Relaxed structures from a DFT study of a vacancy of O next to a vacancy of O in HfSiO4 (I41/amd)

They can include metastable forms, forms that only their symmetry keeps from distorting, and reference structures, such as a clean host or a free molecule. Many lattices were held, and may come from another functional. Learned potentials proposed many of the starting structures, and made any amorphous part.

A supercell with the defect (30 Hf, 118 O and 30 Si atoms, charge -1, net moment 1 μB), relaxed in HSE06:
178
Lattice="9.8718 3.2906 8.9562 3.2906 -9.8718 -8.9562 -3.2906 9.8718 -8.9562" pbc="T T T"
O 0.001 0.427 -16.755
Si 0.011 1.642 -15.676
O 1.215 -1.654 -15.266
O 1.233 1.643 -14.599
Hf 3.312 1.641 -14.216
O 3.275 -0.435 -13.784
O 0.002 3.722 -13.104
Si 3.29 -1.642 -12.692
Hf 0.013 1.641 -12.689
O 4.523 1.591 -12.378
O 2.076 -4.941 -12.273
O 2.1 1.657 -12.295
O 2.078 -1.647 -11.607
O 4.508 -1.611 -11.616
Si 3.292 -4.931 -11.194
Si 3.334 1.643 -11.236
Hf 0.004 4.939 -11.198
O 0.01 0.43 -10.79
O 6.561 0.418 -10.826
O 0.006 2.855 -10.79
O 6.561 2.895 -10.713
O 3.295 -6.145 -10.112
O 3.291 -3.714 -10.116
O 3.317 0.439 -10.14
O 3.345 2.858 -10.149
Hf 3.282 -8.229 -9.707
Hf 3.291 -1.635 -9.706
Si 0.006 1.642 -9.707
Si 6.579 1.634 -9.725
Hf 3.302 4.954 -9.707
O 1.211 -1.642 -9.292
O 5.359 -1.644 -9.276
O -1.207 4.931 -9.291
O 1.219 4.932 -9.293
O 5.362 4.956 -9.28
O 5.362 -4.928 -8.623
O 5.374 1.607 -8.62
O 7.794 1.603 -8.631
O 1.227 1.65 -8.634
O -1.216 8.236 -8.626
Hf 3.276 -4.932 -8.205
Si 6.577 -1.645 -8.202
Hf 3.304 1.656 -8.223
Si 0.006 4.932 -8.211
Si 6.581 4.942 -8.209
O 3.296 -7.012 -7.796
O 3.281 -2.852 -7.796
O 3.28 -0.422 -7.805
O 3.293 3.735 -7.799
O 3.292 6.164 -7.799
O 6.576 -2.859 -7.121
O 6.58 -0.438 -7.113
O 0.007 3.719 -7.129
O 6.583 3.721 -7.134
O -0.002 6.143 -7.128
O 6.578 6.149 -7.116
Hf 6.584 -4.928 -6.718
Si 3.277 -1.634 -6.718
Hf -0.002 1.642 -6.718
Hf 6.583 1.64 -6.724
Si 3.292 4.959 -6.719
Hf 0.027 8.219 -6.715
O 2.067 -4.934 -6.306
O 4.499 -4.934 -6.306
O 8.66 1.64 -6.306
O 2.078 1.659 -6.311
O 4.504 1.661 -6.311
O 2.066 8.243 -6.287
O 4.479 8.332 -6.266
O 8.656 -1.657 -5.63
O 2.066 -1.632 -5.634
O 4.495 -1.634 -5.637
O 8.673 4.933 -5.632
O 2.079 4.96 -5.634
O 4.503 4.964 -5.632
Si 3.282 -4.932 -5.227
Hf 6.576 -1.641 -5.214
Si 9.877 1.634 -5.226
Si 3.29 1.675 -5.227
Hf -0.002 4.937 -5.222
Hf 6.586 4.937 -5.223
Si 3.254 8.544 -5.115
O 6.597 -6.156 -4.82
O 6.572 -3.725 -4.814
O -0.005 0.432 -4.814
O 6.581 0.437 -4.81
O 0.001 2.86 -4.813
O 6.584 2.862 -4.812
O -0.008 7.009 -4.808
O 6.577 7.012 -4.805
O 3.29 2.894 -4.152
O 3.288 -3.718 -4.144
O 9.874 -3.748 -4.15
O 9.872 0.42 -4.142
O 3.291 0.455 -4.149
O 9.88 2.853 -4.147
O 3.276 7.15 -4.138
Hf 3.292 5.012 -3.752
Si 6.583 -4.941 -3.736
Hf 9.866 -1.673 -3.723
Hf 3.28 -1.632 -3.736
Si -0.001 1.644 -3.732
Si 6.583 1.65 -3.724
Si 6.586 8.226 -3.725
O 1.215 -1.635 -3.317
O 5.363 -1.635 -3.317
O 7.786 -1.643 -3.316
O 5.37 4.945 -3.32
O 7.8 4.931 -3.319
O 1.214 4.952 -3.322
O 5.366 -4.945 -2.659
O 7.792 -4.928 -2.654
O 1.215 1.647 -2.654
O 5.365 1.653 -2.652
O 7.806 8.218 -2.65
O 7.8 1.648 -2.65
O 5.387 8.231 -2.629
Hf 3.295 1.664 -2.252
Hf 9.871 -4.987 -2.25
Si 6.574 -1.638 -2.225
Hf 9.864 1.633 -2.238
Si 6.584 4.932 -2.236
Hf 3.309 8.214 -2.231
O 3.289 -2.856 -1.829
O 9.86 -2.869 -1.83
O 3.291 -0.425 -1.832
O 9.861 -0.442 -1.821
O 3.282 3.73 -1.834
O 3.295 6.145 -1.836
O 6.571 -2.86 -1.159
O 6.582 3.718 -1.153
O 6.586 6.145 -1.156
O 6.591 10.297 -1.156
O 6.58 -0.423 -1.147
Si 9.858 -1.661 -0.741
Si 3.289 -1.639 -0.75
Hf 6.573 1.643 -0.693
Si 3.286 4.934 -0.748
Hf 6.586 8.214 -0.736
O 4.483 1.662 -0.356
O 11.093 -4.919 -0.323
O 2.064 1.642 -0.332
O 8.657 1.641 -0.33
O 4.508 8.226 -0.316
O 11.077 -1.652 0.334
O 4.499 -1.65 0.336
O 4.498 4.941 0.336
O 8.666 4.929 0.334
O 8.647 -1.65 0.351
Si 9.868 1.645 0.749
Si 3.286 1.652 0.735
Hf 6.581 11.507 0.744
Hf 6.568 -1.61 0.813
Hf 6.58 4.894 0.762
O 6.493 0.454 1.163
O 6.532 2.842 1.18
O 6.583 6.998 1.163
O 6.586 9.428 1.165
O 3.318 0.444 1.828
O 9.88 0.434 1.831
O 3.288 2.863 1.821
O 9.874 2.863 1.824
Si 6.58 8.209 2.244
Hf 9.827 -1.638 2.255
Si 6.345 1.627 2.355
O 5.366 4.921 2.658
O 7.795 4.915 2.652
O 7.758 1.625 3.283
O 7.794 8.213 3.326
Hf 9.834 1.644 3.724
Si 6.583 4.885 3.746
O 9.885 -0.433 4.151
O 6.589 3.679 4.827
Hf 6.593 1.424 5.082
O 8.663 1.601 5.616
O 8.664 4.939 6.311
Si 9.863 1.634 6.709
O 9.852 2.852 7.791
